Relaxed structures: amorphous Ta0.8Ba0.2O2.2 on GaN

The learned potential PET-MAD made the insulator by melting and quenching. DFT then relaxed each cell, the stacks only partly.

A periodic stack with two interfaces, and hydrogen caps where the channel is cut (Ba6Ga120H18N120O75Ta24), relaxed in r2SCAN:
363
Lattice="9.5674 5.5237 0 -9.5674 5.5237 0 0 0 47.0404" pbc="T T T"
Ga 0.007 5.507 0.032
Ga 0.036 11 0.046
Ga 4.806 8.266 0.056
Ga 1.64 2.82 0.151
Ga 3.188 5.545 0.199
Ga -4.739 8.192 0.197
N -1.663 4.635 0.504
N -3.113 1.818 0.579
N -7.896 4.622 0.56
N -4.842 4.563 0.63
N 4.821 4.568 0.603
N 0.062 7.353 0.64
N -1.593 10.076 0.606
N 0.062 1.831 0.69
N 3.209 1.856 0.672
N 1.586 4.64 0.745
N -3.109 7.386 0.689
N 3.198 7.389 0.695
Ga -7.946 4.607 2.519
Ga -1.615 4.606 2.532
Ga -3.173 1.841 2.557
Ga 0.001 1.835 2.609
Ga -4.807 4.601 2.554
Ga 4.799 4.602 2.603
Ga -6.382 7.343 2.615
Ga -3.166 7.361 2.632
Ga 0.016 7.369 2.582
Ga 3.182 7.389 2.619
Ga -1.596 10.118 2.572
Ga 1.586 4.609 2.658
N 0 0 3.237
N -4.784 2.762 3.237
N -1.595 2.762 3.237
N 1.595 2.762 3.237
N 4.784 2.762 3.237
N -6.378 5.524 3.237
N -3.189 5.524 3.237
N 0 5.524 3.237
N 3.189 5.524 3.237
N 6.378 5.524 3.237
N -1.595 8.286 3.237
N 1.595 8.286 3.237
Ga 0 0 5.194
Ga -4.784 2.762 5.194
Ga -1.595 2.762 5.194
Ga 1.595 2.762 5.194
Ga 4.784 2.762 5.194
Ga -6.378 5.524 5.194
Ga -3.189 5.524 5.194
Ga 0 5.524 5.194
Ga 3.189 5.524 5.194
Ga 6.378 5.524 5.194
Ga -1.595 8.286 5.194
Ga 1.595 8.286 5.194
N -3.189 1.841 5.835
N 0 1.841 5.835
N 3.189 1.841 5.835
N -7.973 4.603 5.835
N -4.784 4.603 5.835
N -1.595 4.603 5.835
N 1.595 4.603 5.835
N 4.784 4.603 5.835
N 7.973 4.603 5.835
N -3.189 7.365 5.835
N 0 7.365 5.835
N 3.189 7.365 5.835
Ga -3.189 1.841 7.792
Ga 0 1.841 7.792
Ga 3.189 1.841 7.792
Ga -7.973 4.603 7.792
Ga -4.784 4.603 7.792
Ga -1.595 4.603 7.792
Ga 1.595 4.603 7.792
Ga 4.784 4.603 7.792
Ga 7.973 4.603 7.792
Ga -3.189 7.365 7.792
Ga 0 7.365 7.792
Ga 3.189 7.365 7.792
N 0 0 8.432
N -4.784 2.762 8.432
N -1.595 2.762 8.432
N 1.595 2.762 8.432
N 4.784 2.762 8.432
N -6.378 5.524 8.432
N -3.189 5.524 8.432
N 0 5.524 8.432
N 3.189 5.524 8.432
N 6.378 5.524 8.432
N -1.595 8.286 8.432
N 1.595 8.286 8.432
Ga 0 0 10.389
Ga -4.784 2.762 10.389
Ga -1.595 2.762 10.389
Ga 1.595 2.762 10.389
Ga 4.784 2.762 10.389
Ga -6.378 5.524 10.389
Ga -3.189 5.524 10.389
Ga 0 5.524 10.389
Ga 3.189 5.524 10.389
Ga 6.378 5.524 10.389
Ga -1.595 8.286 10.389
Ga 1.595 8.286 10.389
N -3.189 1.841 11.029
N 0 1.841 11.029
N 3.189 1.841 11.029
N -7.973 4.603 11.029
N -4.784 4.603 11.029
N -1.595 4.603 11.029
N 1.595 4.603 11.029
N 4.784 4.603 11.029
N 7.973 4.603 11.029
N -3.189 7.365 11.029
N 0 7.365 11.029
N 3.189 7.365 11.029
H -3.189 1.841 12.049
H 0 1.841 12.049
H 3.189 1.841 12.049
H -7.973 4.603 12.049
H -1.595 4.603 12.049
H 4.784 4.603 12.049
H -3.189 7.365 12.049
H 0 7.365 12.049
H 3.189 7.365 12.049
H -3.189 1.841 16.009
H 0 1.841 16.009
H 3.189 1.841 16.009
H -7.973 4.603 16.009
H -1.595 4.603 16.009
H 4.784 4.603 16.009
H -3.189 7.365 16.009
H 0 7.365 16.009
H 3.189 7.365 16.009
N -3.189 1.841 17.029
N 0 1.841 17.029
N 3.189 1.841 17.029
N -7.973 4.603 17.029
N -4.784 4.603 17.029
N -1.595 4.603 17.029
N 1.595 4.603 17.029
N 4.784 4.603 17.029
N 7.973 4.603 17.029
N -3.189 7.365 17.029
N 0 7.365 17.029
N 3.189 7.365 17.029
Ga 0 0 17.669
Ga -4.784 2.762 17.669
Ga -1.595 2.762 17.669
Ga 1.595 2.762 17.669
Ga 4.784 2.762 17.669
Ga -6.378 5.524 17.669
Ga -3.189 5.524 17.669
Ga 0 5.524 17.669
Ga 3.189 5.524 17.669
Ga 6.378 5.524 17.669
Ga -1.595 8.286 17.669
Ga 1.595 8.286 17.669
N 0 0 19.626
N -4.784 2.762 19.626
N -1.595 2.762 19.626
N 1.595 2.762 19.626
N 4.784 2.762 19.626
N -6.378 5.524 19.626
N -3.189 5.524 19.626
N 0 5.524 19.626
N 3.189 5.524 19.626
N 6.378 5.524 19.626
N -1.595 8.286 19.626
N 1.595 8.286 19.626
Ga -3.189 1.841 20.266
Ga 0 1.841 20.266
Ga 3.189 1.841 20.266
Ga -7.973 4.603 20.266
Ga -4.784 4.603 20.266
Ga -1.595 4.603 20.266
Ga 1.595 4.603 20.266
Ga 4.784 4.603 20.266
Ga 7.973 4.603 20.266
Ga -3.189 7.365 20.266
Ga 0 7.365 20.266
Ga 3.189 7.365 20.266
N -3.189 1.841 22.223
N 0 1.841 22.223
N 3.189 1.841 22.223
N -7.973 4.603 22.223
N -4.784 4.603 22.223
N -1.595 4.603 22.223
N 1.595 4.603 22.223
N 4.784 4.603 22.223
N 7.973 4.603 22.223
N -3.189 7.365 22.223
N 0 7.365 22.223
N 3.189 7.365 22.223
Ga 0 0 22.863
Ga -4.784 2.762 22.863
Ga -1.595 2.762 22.863
Ga 1.595 2.762 22.863
Ga 4.784 2.762 22.863
Ga -6.378 5.524 22.863
Ga -3.189 5.524 22.863
Ga 0 5.524 22.863
Ga 3.189 5.524 22.863
Ga 6.378 5.524 22.863
Ga -1.595 8.286 22.863
Ga 1.595 8.286 22.863
N 0 0 24.82
N -4.784 2.762 24.82
N -1.595 2.762 24.82
N 1.595 2.762 24.82
N 4.784 2.762 24.82
N -6.378 5.524 24.82
N -3.189 5.524 24.82
N 0 5.524 24.82
N 3.189 5.524 24.82
N 6.378 5.524 24.82
N -1.595 8.286 24.82
N 1.595 8.286 24.82
Ga -3.192 1.842 25.494
Ga -0.003 1.841 25.464
Ga -7.976 4.604 25.495
Ga -4.786 4.606 25.453
Ga -1.596 4.607 25.455
Ga 1.591 4.604 25.484
Ga 4.783 4.603 25.452
Ga 7.967 4.604 25.459
Ga -6.378 7.363 25.451
Ga -3.192 7.365 25.483
Ga -0.004 7.365 25.453
Ga 3.184 7.368 25.482
N -0.023 1.841 27.404
N -4.805 4.609 27.382
N -1.611 4.616 27.384
N 4.766 4.605 27.378
N 7.935 4.609 27.395
N -6.39 7.356 27.374
N -0.035 7.365 27.381
N 3.158 7.375 27.44
N 1.569 4.605 27.466
N -3.212 7.364 27.461
N 6.357 7.366 27.493
N 1.569 10.136 27.489
Ga 1.582 2.738 28.044
Ga 4.741 2.77 28.037
Ga -6.376 5.536 28.042
Ga -3.213 5.504 28.037
Ga -0.034 5.541 28.036
Ga -1.607 8.296 28.034
Ga -1.588 2.78 28.055
Ga 3.182 5.527 28.057
Ga 6.335 5.503 28.052
Ga 9.52 5.543 28.064
Ga 1.547 8.27 28.092
Ga 4.743 8.308 28.073
O 1.693 2.4 29.822
O 4.513 2.896 29.856
O -4.959 3.105 29.877
O -1.422 3.114 29.851
O -3.229 5.251 29.884
O 3.453 5.446 29.858
O 9.083 5.535 29.863
O -6.108 5.641 29.908
O -0.299 5.703 29.909
O 1.201 8.058 29.868
O -1.495 8.442 29.894
O 6.255 5.205 29.952
Ta 7.885 4.668 30.946
Ta -1.613 4.57 30.982
Ta 2.924 1.769 31.067
Ta -4.824 4.54 31.066
Ta 4.534 4.486 31.051
Ta -0.094 7.421 31.1
O -1.653 6.463 31.896
O 3.309 3.433 32.05
O 6.152 3.566 32.003
O -4.822 6.432 31.957
O -3.229 4.056 32.062
O -0.519 9.013 32.138
O -7.682 6.483 32.259
O 1.331 6.876 32.279
O -5.954 3.647 32.38
O 4.318 5.987 32.367
O -0.765 3.947 32.588
O 7.932 5.666 32.557
Ta 3.092 7.362 32.776
Ta -3.528 7.43 33.222
Ta -2.035 4.179 34.035
Ta -1.224 9.95 34.019
O -3.26 5.688 34.138
O -2.058 8.248 34.24
O -4.811 7.919 34.39
O 3.006 7.18 34.519
Ba -7.103 6.179 34.675
O 0.413 10.101 34.694
O -2.786 2.626 34.804
O 7.342 5.44 35.296
Ba 3.538 4.723 35.374
O -1.077 4.754 35.4
O -6.081 4.532 36.442
Ta 6.667 6.907 36.358
O 2.057 2.643 36.505
O 5.034 6.294 36.654
Ba -3.493 5.73 36.779
O -3.12 3.226 37.427
O 0.715 8.597 37.694
Ta 2.471 9.469 37.844
O 7.678 6.589 37.947
Ta 1.453 3.469 38.021
O 2.34 5.037 37.973
O -2.308 7.864 38.001
O -0.418 3.552 38.142
O -4.99 7.169 38.525
O -7.275 5.515 38.854
Ta -0.669 8.16 38.897
O 3.439 8.375 38.855
Ta -2.111 3.022 38.959
O 5.861 4.613 39.31
Ta -3.776 8.25 39.485
O 1.865 2.731 39.745
O -2.346 4.763 39.697
O -0.863 9.825 39.725
O -0.051 6.72 39.867
O 6.265 7.353 39.983
Ta 7.372 5.723 40.132
O -0.8 1.699 40.228
Ba 3.723 6.304 40.182
Ta -6.203 6.495 40.172
O -2.382 7.552 40.538
O -5.256 5.161 40.833
O -5.013 8.03 40.915
Ta -1.417 5.723 41.225
Ta 0.622 2.373 41.389
O -0.292 4.18 41.374
O -7.522 6.542 41.529
O 6.947 5.171 41.765
O -2.734 5.5 42.441
O -0.695 7.187 42.566
O 4.664 7.226 42.682
O -0.154 1.328 42.792
O 1.568 3.247 42.863
O 1.628 6.138 43.142
Ba -3.132 8.478 43.149
Ba -5.009 4.468 43.327
O 3.968 4.589 43.438
Ta 2.169 4.585 44.042
Ta 0.195 7.123 44.236
Ta 4.704 6.37 44.278
Ta 0.55 1.52 44.549
O 6.182 5.484 45.075
O -7.35 6.126 45.083
O 1.403 8.273 45.096
O -0.833 2.659 45.235
O 0.336 5.481 45.205
O -1.39 7.777 45.187
O 9.243 5.588 45.29
O 4.749 8.029 45.254
O 1.779 3.134 45.369
O 3.141 5.783 45.411
O -4.558 6.245 45.639
Ga -6.297 5.71 46.638
Ga -1.496 2.75 46.948
Ga 6.434 5.504 46.947
Ga -3.368 5.601 46.981
Ga -1.518 8.236 47.007
Ga 1.641 8.318 46.98

A periodic stack with two interfaces, and hydrogen caps where the channel is cut (Ba6Ga120H18N120O75Ta24), relaxed in r2SCAN:
363
Lattice="9.5674 5.5237 0 -9.5674 5.5237 0 0 0 46.9329" pbc="T T T"
Ga 0.001 0.054 0.03
Ga 1.595 2.788 0.032
Ga 6.366 5.547 0.022
Ga -6.402 5.567 0
Ga 1.574 8.326 0.026
Ga -1.594 2.761 0.064
Ga 3.177 5.531 0.069
Ga 4.764 8.295 0.053
N 3.226 1.894 0.632
N -4.795 4.633 0.59
N -1.605 4.607 0.64
N 1.576 4.624 0.641
N 7.971 4.634 0.635
N -3.155 7.352 0.602
N -0.018 7.353 0.598
N -3.197 1.855 0.669
N 0.002 1.869 0.686
N -7.985 4.644 0.671
N 4.792 4.617 0.667
N 3.151 7.392 0.662
Ga -3.188 1.84 2.607
Ga 0 1.843 2.613
Ga 3.198 1.852 2.581
Ga -7.974 4.61 2.602
Ga -4.783 4.612 2.571
Ga -1.596 4.608 2.585
Ga 1.588 4.607 2.592
Ga 4.787 4.601 2.6
Ga 7.973 4.608 2.588
Ga -3.183 7.361 2.567
Ga -0.005 7.36 2.569
Ga 3.181 7.37 2.603
N 0 0 3.237
N -4.784 2.762 3.237
N -1.595 2.762 3.237
N 1.595 2.762 3.237
N 4.784 2.762 3.237
N -6.378 5.524 3.237
N -3.189 5.524 3.237
N 0 5.524 3.237
N 3.189 5.524 3.237
N 6.378 5.524 3.237
N -1.595 8.286 3.237
N 1.595 8.286 3.237
Ga 0 0 5.194
Ga -4.784 2.762 5.194
Ga -1.595 2.762 5.194
Ga 1.595 2.762 5.194
Ga 4.784 2.762 5.194
Ga -6.378 5.524 5.194
Ga -3.189 5.524 5.194
Ga 0 5.524 5.194
Ga 3.189 5.524 5.194
Ga 6.378 5.524 5.194
Ga -1.595 8.286 5.194
Ga 1.595 8.286 5.194
N -3.189 1.841 5.835
N 0 1.841 5.835
N 3.189 1.841 5.835
N -7.973 4.603 5.835
N -4.784 4.603 5.835
N -1.595 4.603 5.835
N 1.595 4.603 5.835
N 4.784 4.603 5.835
N 7.973 4.603 5.835
N -3.189 7.365 5.835
N 0 7.365 5.835
N 3.189 7.365 5.835
Ga -3.189 1.841 7.792
Ga 0 1.841 7.792
Ga 3.189 1.841 7.792
Ga -7.973 4.603 7.792
Ga -4.784 4.603 7.792
Ga -1.595 4.603 7.792
Ga 1.595 4.603 7.792
Ga 4.784 4.603 7.792
Ga 7.973 4.603 7.792
Ga -3.189 7.365 7.792
Ga 0 7.365 7.792
Ga 3.189 7.365 7.792
N 0 0 8.432
N -4.784 2.762 8.432
N -1.595 2.762 8.432
N 1.595 2.762 8.432
N 4.784 2.762 8.432
N -6.378 5.524 8.432
N -3.189 5.524 8.432
N 0 5.524 8.432
N 3.189 5.524 8.432
N 6.378 5.524 8.432
N -1.595 8.286 8.432
N 1.595 8.286 8.432
Ga 0 0 10.389
Ga -4.784 2.762 10.389
Ga -1.595 2.762 10.389
Ga 1.595 2.762 10.389
Ga 4.784 2.762 10.389
Ga -6.378 5.524 10.389
Ga -3.189 5.524 10.389
Ga 0 5.524 10.389
Ga 3.189 5.524 10.389
Ga 6.378 5.524 10.389
Ga -1.595 8.286 10.389
Ga 1.595 8.286 10.389
N -3.189 1.841 11.029
N 0 1.841 11.029
N 3.189 1.841 11.029
N -7.973 4.603 11.029
N -4.784 4.603 11.029
N -1.595 4.603 11.029
N 1.595 4.603 11.029
N 4.784 4.603 11.029
N 7.973 4.603 11.029
N -3.189 7.365 11.029
N 0 7.365 11.029
N 3.189 7.365 11.029
H -3.189 1.841 12.049
H 0 1.841 12.049
H 3.189 1.841 12.049
H -7.973 4.603 12.049
H -1.595 4.603 12.049
H 4.784 4.603 12.049
H -3.189 7.365 12.049
H 0 7.365 12.049
H 3.189 7.365 12.049
H -3.189 1.841 16.009
H 0 1.841 16.009
H 3.189 1.841 16.009
H -7.973 4.603 16.009
H -1.595 4.603 16.009
H 4.784 4.603 16.009
H -3.189 7.365 16.009
H 0 7.365 16.009
H 3.189 7.365 16.009
N -3.189 1.841 17.029
N 0 1.841 17.029
N 3.189 1.841 17.029
N -7.973 4.603 17.029
N -4.784 4.603 17.029
N -1.595 4.603 17.029
N 1.595 4.603 17.029
N 4.784 4.603 17.029
N 7.973 4.603 17.029
N -3.189 7.365 17.029
N 0 7.365 17.029
N 3.189 7.365 17.029
Ga 0 0 17.669
Ga -4.784 2.762 17.669
Ga -1.595 2.762 17.669
Ga 1.595 2.762 17.669
Ga 4.784 2.762 17.669
Ga -6.378 5.524 17.669
Ga -3.189 5.524 17.669
Ga 0 5.524 17.669
Ga 3.189 5.524 17.669
Ga 6.378 5.524 17.669
Ga -1.595 8.286 17.669
Ga 1.595 8.286 17.669
N 0 0 19.626
N -4.784 2.762 19.626
N -1.595 2.762 19.626
N 1.595 2.762 19.626
N 4.784 2.762 19.626
N -6.378 5.524 19.626
N -3.189 5.524 19.626
N 0 5.524 19.626
N 3.189 5.524 19.626
N 6.378 5.524 19.626
N -1.595 8.286 19.626
N 1.595 8.286 19.626
Ga -3.189 1.841 20.266
Ga 0 1.841 20.266
Ga 3.189 1.841 20.266
Ga -7.973 4.603 20.266
Ga -4.784 4.603 20.266
Ga -1.595 4.603 20.266
Ga 1.595 4.603 20.266
Ga 4.784 4.603 20.266
Ga 7.973 4.603 20.266
Ga -3.189 7.365 20.266
Ga 0 7.365 20.266
Ga 3.189 7.365 20.266
N -3.189 1.841 22.223
N 0 1.841 22.223
N 3.189 1.841 22.223
N -7.973 4.603 22.223
N -4.784 4.603 22.223
N -1.595 4.603 22.223
N 1.595 4.603 22.223
N 4.784 4.603 22.223
N 7.973 4.603 22.223
N -3.189 7.365 22.223
N 0 7.365 22.223
N 3.189 7.365 22.223
Ga 0 0 22.863
Ga -4.784 2.762 22.863
Ga -1.595 2.762 22.863
Ga 1.595 2.762 22.863
Ga 4.784 2.762 22.863
Ga -6.378 5.524 22.863
Ga -3.189 5.524 22.863
Ga 0 5.524 22.863
Ga 3.189 5.524 22.863
Ga 6.378 5.524 22.863
Ga -1.595 8.286 22.863
Ga 1.595 8.286 22.863
N 0 0 24.82
N -4.784 2.762 24.82
N -1.595 2.762 24.82
N 1.595 2.762 24.82
N 4.784 2.762 24.82
N -6.378 5.524 24.82
N -3.189 5.524 24.82
N 0 5.524 24.82
N 3.189 5.524 24.82
N 6.378 5.524 24.82
N -1.595 8.286 24.82
N 1.595 8.286 24.82
Ga 1.597 4.609 25.445
Ga -6.376 7.352 25.449
Ga -0.004 7.36 25.439
Ga -3.188 1.84 25.494
Ga -0.01 1.831 25.466
Ga -7.975 4.613 25.486
Ga -4.779 4.601 25.474
Ga -1.594 4.607 25.467
Ga 4.778 4.607 25.468
Ga 7.973 4.602 25.458
Ga -3.184 7.356 25.466
Ga 3.198 7.363 25.485
N -0.012 1.804 27.421
N -4.76 4.585 27.414
N -1.577 4.611 27.41
N 1.606 4.586 27.384
N 4.756 4.593 27.425
N -6.377 7.321 27.4
N -3.184 7.335 27.423
N -0.001 7.336 27.359
N -1.601 10.105 27.381
N -7.971 4.622 27.456
N 6.393 7.344 27.47
N 3.215 7.353 27.457
Ga 1.593 2.725 27.925
Ga 0.029 5.516 28.012
Ga -4.783 8.263 27.976
Ga -1.581 8.267 28.014
Ga 1.586 8.279 27.992
Ga -4.759 2.76 28.11
Ga -1.573 2.765 28.076
Ga -6.347 5.494 28.094
Ga -3.174 5.499 28.087
Ga 3.172 5.512 28.099
Ga 6.375 5.478 28.057
Ga -0.033 11.017 28.11
O 1.574 2.833 29.788
O -4.866 8.05 29.797
O 1.311 8.179 29.762
O -1.467 8.286 29.845
O -1.449 3.101 29.862
O 6.339 5.203 29.874
O -6.035 5.336 29.921
O 9.179 5.432 29.924
O 0.185 5.509 29.924
O -4.684 2.919 29.965
O -3.129 5.287 29.959
O 2.944 5.365 29.958
Ta 1.704 4.24 30.892
Ta 7.835 4.631 30.964
Ta 0.09 7.489 30.992
Ta -4.812 4.495 31.051
Ta -1.607 4.477 31.134
Ta -4.872 8.043 31.594
O -1.258 6.258 31.863
O 0.124 3.893 32.002
Ba 4.951 6.458 31.961
O -3.386 8.997 32.038
O 3.089 3.511 32.059
O -3.054 3.905 32.147
O -0.552 8.942 32.076
O -4.732 6.281 32.212
O 1.529 7.231 32.211
O 7.595 5.888 32.281
O -5.847 3.563 32.371
Ba 0.101 1.339 33.429
Ta 2.201 8.623 33.583
O 1.385 10.207 33.674
Ba -1.639 7.532 34.108
O 3.707 6.22 34.275
O 1.05 7.321 34.74
O 6.11 3.746 35.121
O 3.224 8.637 35.135
O 2.822 1.705 35.342
Ta 2.479 6.424 35.587
Ba -5.038 5.24 35.704
O 0.141 2.478 35.779
O 1.924 4.601 35.832
O 7.991 5.968 35.849
Ta 1.949 2.799 36.457
Ta 7.013 4.441 36.481
O -2.251 6.064 36.454
O -1.124 8.656 36.558
Ta -0.73 1.52 37.306
O 2.881 6.9 37.373
Ta -1.515 7.109 37.72
O 3.382 3.229 37.767
O 5.907 5.335 37.791
O 0.292 6.65 37.875
O 1.089 1.745 37.983
O -1.732 2.804 38.005
O -4.813 6.252 37.998
O -3.032 8.523 38.111
O 8.426 5.535 38.512
Ta -4.886 7.888 38.74
O 1.853 9.123 38.936
Ta 1.859 7.349 38.994
Ta 6.778 4.885 39.476
O -1.994 6.593 39.589
O 3.448 6.906 39.996
O 5.211 3.897 40.183
Ba -2.023 4.038 40.264
O -5.794 7.375 40.326
Ba -7.954 5.687 40.351
O 6.396 6.475 40.36
O 0.505 7.099 40.42
O -1.56 9.203 40.387
O -4.449 3.536 40.922
O 2.49 4.311 41.227
Ta 4.822 7.342 41.224
Ta -1.175 7.492 41.247
Ta 3.863 3.379 41.686
O -1.473 5.847 42.37
O -2.876 8.063 42.467
O -0.108 8.236 42.646
O -1.768 3.265 42.748
O 3.608 7.152 42.7
O 3.042 2.036 42.827
O 0.087 1.61 42.869
O 6.137 6.955 42.864
O 4.87 4.55 42.96
O -8.115 4.989 42.974
O 7.974 4.984 43.203
Ta -1.602 1.452 43.664
Ta -3.086 9.222 43.892
Ta 1.801 1.246 44.003
Ta -1.594 4.762 43.956
Ta 0.195 9.505 43.967
Ta 4.567 6.473 44.179
O -3.012 5.31 45.003
O -0.179 5.256 45.038
O -0.036 0.246 45.083
O -1.624 2.727 45.136
O 6.301 5.631 45.06
O -6.661 5.8 45.145
O -4.245 8.44 45.13
O -1.517 8.705 45.054
O 1.481 2.666 45.154
O 3.334 5.526 45.186
O 4.728 8.004 45.183
O 1.273 8.623 45.175
Ga 4.828 2.791 46.903
Ga -3.183 5.517 46.868
Ga -0.01 5.507 46.884
Ga -1.584 8.318 46.896
